Relaxed point defects in ZrSc3N4 (Pm-3m)

Each is one defect in a periodic cell, named by the atoms that it adds and removes. Nearby atoms may have rearranged, and its site needn't be the most stable one. Unless it was free, the lattice is the bulk crystal's, which may come from another functional.

One N vacancy (N35Sc27Zr9), relaxed in r2SCAN:
71
Lattice="0 -4.5162 -9.0324 -9.0324 0 4.5162 -4.5162 9.0324 0" pbc="T T T"
N -2.257 0 -9.032
Sc -4.508 -2.257 -6.784
N -2.251 -2.257 -6.773
N -4.516 -0.001 -6.773
Sc -2.268 0.008 -6.775
Sc -4.527 2.249 -6.774
N -6.775 2.259 -6.774
Sc -6.784 4.506 -6.776
N -4.509 4.525 -6.773
Sc -6.773 -2.256 -4.617
Zr -9.031 -4.513 -4.513
N -9.024 -2.259 -4.509
N -4.525 -2.258 -4.508
Sc -2.258 -2.258 -4.516
Zr -9.029 -0.003 -4.514
N -6.775 -0.008 -4.508
Zr -4.519 -0.002 -4.513
N -2.258 -0.001 -4.517
Sc -11.291 2.248 -4.524
Sc -2.26 2.248 -4.506
N -9.033 2.258 -4.515
Sc -6.772 2.268 -4.526
N -4.516 2.258 -4.516
N -11.291 4.525 -4.508
Zr -9.034 4.518 -4.514
N -6.774 4.517 -4.516
Zr -4.513 4.518 -4.519
Sc -9.133 -2.257 -2.261
N -9.024 -0.009 -2.258
N -4.524 -0.009 -2.259
Sc -2.248 0.01 -2.256
Sc -6.772 0.1 -2.257
N -11.289 2.265 -2.259
Sc -9.032 2.258 -2.258
N -6.775 2.251 -2.257
Sc -4.505 2.267 -2.259
N -2.257 2.257 -2.259
Sc -11.293 4.416 -2.26
N -9.041 4.525 -2.258
Sc -6.764 4.508 -2.257
N -4.516 4.517 -2.259
Sc -8.932 6.773 -2.256
N -6.781 6.773 -2.259
Sc -4.524 6.773 -2.248
N -9.024 -2.258 -0.009
Zr -9.031 -0.002 -0.002
N -6.774 -0.009 -0.009
Zr -4.518 -0.003 -0.003
N -2.258 0 0
N -9.032 2.258 -0.001
Sc -6.773 2.268 0.008
N -4.517 2.257 0
Sc -2.267 2.258 -0.011
N -11.289 4.524 -0.009
Zr -9.036 4.519 -0.002
N -6.775 4.516 -0.001
Zr -4.516 4.516 0
N -9.041 6.775 -0.008
Sc -6.765 6.775 0.011
N -4.515 6.775 0
Sc -11.292 6.772 0.1
Sc -9.042 2.26 2.248
Sc -6.775 4.527 2.249
N -9.032 -0.001 2.258
Sc -6.774 0 2.258
N -4.517 0.001 2.258
N -6.773 2.257 2.265
Sc -11.29 4.505 2.267
N -9.032 4.516 2.258
N -11.291 6.775 2.251
Sc -9.022 6.772 2.268
